Relaxed structures from a DFT study of the As vacancy at the As core of the 30° Shockley partial in GaAs (F-43m)

They can include metastable forms and reference structures, such as a clean host or a free molecule. Learned potentials proposed many of the starting structures, and made any amorphous part.

The defect in the dipole's cell (As287Ga288, charge -3), relaxed in r2SCAN:
575
Lattice="21.4436 -19.6645 0.9696 20.3312 19.6645 -0.8532 0 0 16.0337" pbc="T T T"
As 12.492 9.385 -0.362
Ga 28.732 10.302 -0.281
As 17.188 6.122 -0.189
As 24.158 6.134 -0.153
Ga 19.507 6.937 -0.153
Ga 26.462 6.97 -0.204
As 19.489 9.391 -0.164
As 26.439 9.423 -0.206
Ga 14.822 10.201 -0.235
Ga 21.807 10.214 -0.155
As 14.851 12.665 -0.205
Ga 17.236 3.667 -0.123
Ga 24.218 3.68 -0.101
As 21.816 12.666 -0.119
Ga 17.183 13.48 -0.13
Ga 24.132 13.498 -0.144
As 24.188 15.941 -0.065
As 17.249 15.936 -0.041
Ga 19.585 16.766 -0.01
As 12.859 -0.438 0.068
Ga 12.888 -2.875 0.222
Ga 26.861 -2.863 0.233
As 31.64 -3.593 0.393
Ga 31.621 -6.08 0.494
Ga 10.651 -5.971 0.476
As 8.391 -6.927 0.612
As 10.571 -3.507 0.572
Ga 6.189 -2.913 0.761
Ga 33.996 -2.81 0.863
As 6.403 -0.467 0.917
Ga 4.116 0.384 0.985
As 41.207 -0.435 1.119
Ga 38.927 0.408 1.172
As 4.272 2.845 1.223
As 34.157 -0.365 1.282
Ga 6.664 3.554 1.347
As 6.669 6.052 1.402
Ga 34.486 3.762 1.506
As 34.523 6.207 1.534
Ga 8.996 6.885 1.557
Ga 11.326 10.232 1.615
As 11.327 2.562 1.684
As 32.187 3.005 1.673
As 13.651 6.043 1.713
Ga 29.908 7.035 1.67
As 29.889 9.475 1.692
Ga 13.627 3.541 1.781
Ga 27.679 3.695 1.847
As 27.625 6.154 1.789
Ga 15.976 6.896 1.798
As 15.984 9.367 1.781
As 22.973 9.404 1.843
Ga 18.311 10.195 1.836
Ga 25.284 10.249 1.807
As 25.29 12.699 1.843
As 18.425 2.851 1.9
As 25.384 2.86 1.906
Ga 20.736 3.667 1.913
As 20.681 6.123 1.857
Ga 22.994 6.95 1.851
As 18.335 12.656 1.875
Ga 20.66 13.481 1.895
As 23.223 -0.424 2.041
As 30.042 -0.409 1.951
Ga 11.37 -0.053 2.01
Ga 18.538 0.397 2.046
Ga 25.52 0.405 2.004
As 20.719 15.937 1.982
Ga 23.052 16.762 1.963
As 16.238 -0.415 2.072
As 18.732 -16.792 2.212
Ga 21.053 -15.972 2.185
As 21.044 -3.691 2.181
Ga 16.358 -2.866 2.193
Ga 23.354 -2.878 2.186
As 21.113 -13.513 2.256
Ga 16.499 -12.661 2.311
Ga 23.439 -12.703 2.272
As 16.501 -10.213 2.328
As 23.456 -10.243 2.292
Ga 18.812 -9.405 2.287
Ga 25.786 -9.441 2.339
As 18.788 -6.954 2.264
As 25.773 -6.978 2.306
Ga 14.13 -6.098 2.333
Ga 21.1 -6.144 2.252
As 14.059 -3.658 2.268
As 28.053 -3.689 2.28
Ga 30.371 -2.825 2.318
Ga 11.851 -9.333 2.443
As 11.813 -6.875 2.441
Ga 28.096 -6.149 2.376
Ga 32.166 0.663 2.373
As 30.452 -10.291 2.484
As 32.79 -6.949 2.534
Ga 7.253 -6.049 2.627
Ga 9.578 -1.885 2.615
As 7.422 -3.613 2.716
Ga 35.13 -6.159 2.756
As 35.186 -3.698 2.844
Ga 37.544 -2.896 2.941
As 2.885 -0.437 2.96
Ga 7.754 -0.042 3.042
Ga 0.594 0.4 3.023
As 37.78 -0.44 3.155
Ga 35.501 0.368 3.249
As 7.838 2.592 3.328
As 35.614 2.86 3.458
Ga 33.37 7.035 3.547
Ga 10.141 3.502 3.584
As 10.165 6.011 3.587
As 12.489 9.376 3.644
Ga 31.082 3.865 3.686
As 31.048 6.281 3.675
Ga 12.48 6.889 3.686
Ga 28.739 10.278 3.717
As 14.904 2.831 3.826
As 28.842 2.87 3.837
As 17.179 6.11 3.818
Ga 26.466 6.972 3.798
As 19.483 9.383 3.842
As 26.438 9.422 3.798
Ga 14.817 10.201 3.771
As 14.842 12.669 3.804
As 21.917 2.851 3.926
Ga 17.224 3.654 3.88
Ga 24.217 3.676 3.904
As 24.162 6.132 3.851
Ga 19.499 6.928 3.852
Ga 21.802 10.207 3.85
As 21.809 12.658 3.89
Ga 17.175 13.48 3.882
Ga 24.124 13.488 3.862
As 19.755 -0.421 4.04
As 26.631 -0.425 4.049
Ga 22.05 0.398 4.029
Ga 28.913 0.386 3.974
As 17.233 15.939 3.977
As 24.164 15.931 3.954
Ga 19.569 16.769 3.999
As 12.724 -0.44 4.145
Ga 15.024 0.389 4.064
As 22.2 -16.799 4.178
Ga 17.58 -15.966 4.232
Ga 24.542 -15.988 4.191
As 17.563 -3.687 4.189
As 24.535 -3.704 4.213
Ga 19.864 -2.873 4.169
Ga 26.85 -2.872 4.248
As 17.641 -13.506 4.296
As 24.599 -13.524 4.273
Ga 19.956 -12.692 4.265
Ga 26.943 -12.734 4.341
As 19.97 -10.234 4.287
Ga 15.342 -9.389 4.336
Ga 22.288 -9.423 4.29
As 22.27 -6.967 4.264
As 15.313 -6.947 4.313
Ga 24.591 -6.16 4.292
Ga 17.619 -6.136 4.264
Ga 12.913 -2.862 4.319
As 26.959 -10.26 4.356
As 13.031 -10.188 4.408
As 29.299 -6.953 4.407
Ga 10.625 -5.981 4.425
As 31.656 -3.592 4.397
As 10.557 -3.474 4.42
Ga 29.29 -9.434 4.459
Ga 31.626 -6.079 4.499
As 8.377 -6.943 4.598
Ga 6.154 -2.919 4.713
Ga 34.034 -2.848 4.854
Ga 32.249 0.659 4.857
As 6.262 -0.461 4.963
Ga 4.01 0.4 5.002
As 41.171 -0.429 5.126
Ga 38.88 0.407 5.2
As 4.249 2.855 5.225
As 34.366 -0.43 5.276
Ga 6.64 3.585 5.261
As 6.656 6.072 5.375
Ga 34.506 3.768 5.476
As 34.529 6.21 5.526
Ga 8.991 6.88 5.549
As 32.224 2.985 5.634
Ga 11.324 10.231 5.619
As 11.377 2.755 5.705
As 13.671 6.09 5.727
Ga 29.903 7.032 5.706
As 29.887 9.467 5.709
Ga 13.704 3.618 5.803
Ga 27.67 3.694 5.824
As 27.619 6.151 5.796
Ga 15.997 6.917 5.808
As 15.991 9.38 5.787
Ga 18.317 10.198 5.844
Ga 25.271 10.213 5.816
As 30.24 -0.351 5.944
As 18.431 2.847 5.901
As 25.377 2.857 5.913
Ga 20.74 3.664 5.918
As 20.679 6.118 5.862
Ga 22.991 6.937 5.855
As 22.961 9.388 5.85
As 18.335 12.655 5.881
As 25.261 12.656 5.855
Ga 20.657 13.48 5.903
As 16.304 -0.432 6.034
Ga 18.588 0.395 6.027
Ga 25.485 0.402 6.037
As 20.705 15.934 5.988
Ga 23.026 16.77 5.97
As 23.199 -0.429 6.058
As 18.718 -16.792 6.223
Ga 21.043 -15.971 6.191
As 21.042 -3.694 6.186
Ga 16.407 -2.88 6.194
Ga 23.351 -2.881 6.193
Ga 11.624 0.339 6.226
As 21.108 -13.512 6.263
Ga 16.504 -12.66 6.311
Ga 23.436 -12.7 6.274
As 16.502 -10.214 6.33
As 23.456 -10.239 6.298
Ga 18.813 -9.407 6.293
Ga 25.787 -9.434 6.346
As 18.789 -6.957 6.269
As 25.78 -6.969 6.313
Ga 14.152 -6.157 6.329
Ga 21.1 -6.147 6.259
As 14.124 -3.719 6.269
As 28.075 -3.669 6.284
Ga 30.399 -2.787 6.315
Ga 11.863 -9.381 6.414
As 11.832 -6.934 6.377
Ga 28.106 -6.135 6.382
As 30.451 -10.294 6.487
As 32.785 -6.95 6.543
Ga 7.236 -6.182 6.642
Ga 9.543 -2.986 6.609
As 7.23 -3.757 6.724
Ga 35.123 -6.158 6.774
As 35.168 -3.695 6.878
Ga 37.52 -2.881 6.959
As 2.815 -0.429 6.974
Ga 0.548 0.41 7.029
Ga 7.318 0.381 7.017
As 37.695 -0.417 7.197
As 9.517 -0.615 7.285
Ga 35.404 0.452 7.33
As 7.757 2.812 7.331
As 35.591 2.915 7.478
Ga 10.152 3.557 7.635
As 10.154 6.049 7.605
Ga 33.37 7.011 7.551
Ga 31.082 3.741 7.673
As 31.068 6.192 7.673
Ga 12.482 6.908 7.702
As 12.49 9.389 7.653
Ga 28.726 10.243 7.733
As 14.948 2.835 7.839
As 28.812 2.889 7.836
As 17.193 6.121 7.827
Ga 26.458 6.947 7.81
As 26.429 9.395 7.809
Ga 14.822 10.202 7.78
As 14.847 12.666 7.81
Ga 28.998 0.443 7.909
As 21.916 2.847 7.935
Ga 17.255 3.666 7.888
Ga 24.217 3.672 7.913
As 24.153 6.124 7.861
Ga 19.511 6.935 7.861
As 19.487 9.389 7.852
Ga 21.804 10.207 7.86
As 21.806 12.66 7.9
Ga 17.178 13.479 7.886
Ga 24.12 13.482 7.874
As 26.7 -0.414 8.027
Ga 15.208 0.39 8.043
Ga 22.039 0.393 8.048
As 17.235 15.936 7.975
As 24.141 15.931 7.958
Ga 19.565 16.768 8.006
As 12.963 -0.473 8.128
As 19.75 -0.425 8.057
As 22.189 -16.792 8.186
Ga 17.577 -15.957 8.246
Ga 24.531 -15.974 8.198
As 17.577 -3.697 8.205
As 24.542 -3.696 8.219
Ga 19.874 -2.877 8.181
Ga 26.86 -2.865 8.248
As 17.636 -13.499 8.306
As 24.592 -13.516 8.28
Ga 19.953 -12.688 8.274
Ga 26.94 -12.741 8.343
As 19.968 -10.231 8.296
Ga 15.34 -9.413 8.348
Ga 22.288 -9.421 8.297
As 15.318 -6.97 8.327
As 22.273 -6.964 8.272
Ga 24.595 -6.155 8.299
Ga 17.622 -6.147 8.273
Ga 12.987 -2.931 8.285
As 26.958 -10.264 8.361
As 13.025 -10.208 8.411
As 29.295 -6.954 8.415
As 31.64 -3.591 8.409
Ga 29.288 -9.436 8.464
Ga 10.734 -6.286 8.466
Ga 31.621 -6.078 8.508
As 10.75 -3.886 8.487
As 8.395 -6.996 8.618
Ga 6.117 -2.902 8.754
Ga 33.997 -2.807 8.878
As 6.152 -0.44 8.978
Ga 3.911 0.416 9.019
As 41.17 -0.431 9.134
Ga 38.9 0.412 9.186
As 4.223 2.866 9.242
As 34.162 -0.361 9.298
Ga 6.6 3.642 9.329
As 6.644 6.111 9.407
Ga 34.484 3.768 9.524
As 34.516 6.214 9.553
Ga 8.989 6.902 9.576
Ga 11.326 10.24 9.631
As 11.432 2.785 9.704
As 32.185 3.006 9.692
As 13.689 6.114 9.732
Ga 29.907 7.008 9.688
As 29.894 9.44 9.709
As 9.585 -0.628 9.84
Ga 13.744 3.65 9.807
As 27.621 6.139 9.807
Ga 16.012 6.933 9.816
As 15.997 9.393 9.798
Ga 25.275 10.214 9.823
As 18.442 2.851 9.915
As 25.381 2.854 9.923
Ga 20.747 3.668 9.928
Ga 27.677 3.684 9.865
As 20.683 6.121 9.874
Ga 22.993 6.94 9.867
As 22.964 9.391 9.86
Ga 18.322 10.207 9.854
As 18.334 12.664 9.892
As 25.271 12.659 9.859
Ga 20.656 13.483 9.914
As 30.043 -0.407 9.969
Ga 25.52 0.4 10.021
As 20.698 15.937 10
Ga 23.017 16.769 9.986
As 16.331 -0.429 10.078
As 23.224 -0.428 10.058
Ga 11.789 0.364 10.083
Ga 18.607 0.399 10.056
As 18.72 -16.788 10.229
Ga 21.039 -15.963 10.201
As 21.048 -3.695 10.2
Ga 16.424 -2.882 10.208
Ga 23.358 -2.881 10.204
As 21.106 -13.507 10.272
Ga 16.497 -12.666 10.329
Ga 23.432 -12.696 10.287
As 16.499 -10.22 10.348
As 23.452 -10.238 10.308
Ga 18.811 -9.41 10.305
As 18.789 -6.959 10.283
As 25.771 -6.976 10.322
Ga 14.169 -6.167 10.345
Ga 21.101 -6.148 10.269
As 14.142 -3.722 10.289
As 28.051 -3.688 10.297
Ga 30.37 -2.824 10.335
Ga 25.783 -9.439 10.353
Ga 28.095 -6.149 10.393
Ga 9.582 -3.019 10.449
Ga 32.168 0.663 10.393
As 30.45 -10.278 10.5
Ga 11.888 -9.45 10.462
As 11.884 -7.028 10.467
As 32.789 -6.944 10.55
Ga 7.248 -6.18 10.645
As 7.258 -3.745 10.713
Ga 35.129 -6.156 10.773
As 35.183 -3.695 10.862
Ga 7.503 0.346 10.923
Ga 37.54 -2.892 10.962
As 2.777 -0.431 11.001
Ga 0.513 0.412 11.056
As 37.778 -0.437 11.182
Ga 35.5 0.373 11.272
As 7.815 2.789 11.323
As 35.609 2.866 11.479
As 10.169 6.05 11.609
Ga 33.372 7.026 11.588
Ga 10.194 3.554 11.652
Ga 31.081 3.863 11.709
As 31.047 6.278 11.701
Ga 12.492 6.916 11.712
As 12.494 9.396 11.662
Ga 28.739 10.243 11.735
As 14.946 2.843 11.849
As 17.195 6.123 11.836
Ga 26.464 6.959 11.817
As 26.434 9.406 11.817
Ga 14.823 10.213 11.791
As 14.844 12.678 11.822
As 21.917 2.85 11.946
As 28.84 2.868 11.858
Ga 17.255 3.666 11.9
Ga 24.217 3.672 11.923
As 24.16 6.126 11.87
Ga 19.512 6.937 11.871
As 19.49 9.391 11.86
Ga 21.808 10.211 11.869
As 21.815 12.664 11.905
Ga 17.177 13.486 11.902
Ga 24.131 13.49 11.88
Ga 15.139 0.392 12.048
Ga 28.911 0.385 11.994
As 17.232 15.943 11.997
As 24.17 15.938 11.953
Ga 19.567 16.772 12.025
As 12.871 -0.445 12.128
As 19.771 -0.422 12.072
As 26.629 -0.426 12.07
Ga 22.061 0.397 12.053
As 22.178 -16.79 12.198
Ga 24.519 -15.97 12.22
As 17.579 -3.693 12.225
As 24.534 -3.705 12.234
Ga 19.877 -2.875 12.193
Ga 17.577 -15.963 12.255
As 17.638 -13.503 12.319
As 24.587 -13.512 12.295
Ga 19.954 -12.69 12.288
As 19.967 -10.233 12.31
Ga 22.287 -9.423 12.311
As 22.268 -6.967 12.286
Ga 24.591 -6.163 12.313
Ga 17.626 -6.143 12.289
Ga 12.961 -2.9 12.273
Ga 26.849 -2.873 12.267
Ga 26.93 -12.718 12.372
As 26.956 -10.249 12.377
Ga 15.344 -9.403 12.365
As 15.323 -6.962 12.351
As 29.298 -6.95 12.425
As 31.655 -3.59 12.416
As 13.033 -10.201 12.473
Ga 29.29 -9.43 12.481
Ga 10.719 -6.184 12.464
Ga 31.626 -6.077 12.517
As 10.696 -3.76 12.469
As 8.404 -6.988 12.621
Ga 6.153 -2.884 12.764
Ga 34.035 -2.847 12.874
As 6.264 -0.428 12.913
Ga 32.249 0.659 12.878
Ga 3.996 0.398 12.98
As 41.162 -0.428 13.178
Ga 38.874 0.408 13.238
As 4.243 2.855 13.236
As 34.367 -0.43 13.298
Ga 6.622 3.614 13.326
As 6.655 6.092 13.405
Ga 34.506 3.769 13.505
As 34.529 6.211 13.565
Ga 8.998 6.888 13.586
Ga 11.326 10.236 13.642
As 9.453 -0.569 13.716
As 11.422 2.775 13.721
As 32.224 2.985 13.657
As 13.686 6.111 13.742
Ga 29.902 7.039 13.732
As 29.887 9.475 13.741
Ga 13.724 3.644 13.817
Ga 27.67 3.697 13.845
As 27.619 6.155 13.818
Ga 16.008 6.933 13.823
As 15.999 9.393 13.805
Ga 25.276 10.223 13.833
As 18.434 2.851 13.928
As 25.377 2.859 13.934
Ga 20.741 3.668 13.94
As 20.682 6.122 13.883
Ga 22.993 6.943 13.874
As 22.966 9.394 13.869
Ga 18.324 10.207 13.862
As 18.343 12.663 13.898
As 25.274 12.667 13.866
Ga 20.667 13.487 13.92
As 30.239 -0.351 13.964
As 20.727 15.94 14.003
Ga 23.056 16.773 13.99
As 16.306 -0.423 14.07
As 23.196 -0.427 14.087
Ga 11.633 0.323 14.106
Ga 18.588 0.399 14.053
Ga 25.483 0.403 14.06
As 18.717 -16.79 14.245
Ga 21.041 -15.969 14.219
As 21.04 -3.692 14.216
Ga 16.396 -2.873 14.216
Ga 23.35 -2.88 14.217
As 21.107 -13.51 14.286
Ga 16.503 -12.657 14.338
Ga 23.436 -12.699 14.304
As 23.456 -10.239 14.321
Ga 18.811 -9.405 14.318
As 18.787 -6.954 14.3
As 25.78 -6.971 14.335
Ga 21.098 -6.145 14.283
As 14.11 -3.702 14.288
As 28.075 -3.669 14.303
Ga 30.398 -2.787 14.335
As 16.5 -10.21 14.364
Ga 25.789 -9.437 14.374
Ga 14.145 -6.139 14.351
Ga 28.106 -6.135 14.402
As 30.452 -10.288 14.51
Ga 11.86 -9.359 14.489
As 11.83 -6.912 14.508
Ga 9.566 -2.852 14.491
As 32.786 -6.946 14.562
Ga 7.25 -6.159 14.646
As 7.275 -3.738 14.719
Ga 35.125 -6.156 14.794
As 35.17 -3.693 14.898
Ga 7.584 0.334 14.946
Ga 37.523 -2.883 14.981
As 2.891 -0.431 15.004
Ga 0.606 0.404 15.058
As 37.697 -0.421 15.229
As 7.799 2.787 15.337
Ga 35.406 0.448 15.355
As 35.596 2.908 15.499
As 10.166 6.031 15.623
Ga 33.366 7.029 15.588
Ga 10.173 3.526 15.673
Ga 31.082 3.748 15.693
As 31.067 6.201 15.697
Ga 12.481 6.902 15.724
Ga 28.998 0.446 15.927
As 14.928 2.839 15.857
As 28.813 2.893 15.855
As 26.701 -0.412 16.046
Ga 15.114 0.393 16.048
As 21.915 2.852 15.957
As 19.728 -0.419 16.091
Ga 22.025 0.397 16.074
As 22.207 -16.796 16.205
Ga 24.552 -15.987 16.228
As 17.553 -3.682 16.236
As 24.544 -3.695 16.239
Ga 19.856 -2.871 16.204
Ga 17.58 -15.959 16.268
As 17.639 -13.501 16.328
As 24.601 -13.526 16.304
Ga 19.955 -12.689 16.297
As 19.971 -10.231 16.317
Ga 22.29 -9.42 16.319
As 22.275 -6.963 16.293
Ga 24.596 -6.153 16.319
Ga 17.609 -6.133 16.298
Ga 26.952 -12.756 16.388
As 26.963 -10.275 16.389
Ga 15.333 -9.386 16.375
As 29.295 -6.955 16.435
As 15.302 -6.94 16.362
As 13.02 -10.184 16.469
Ga 29.29 -9.437 16.488
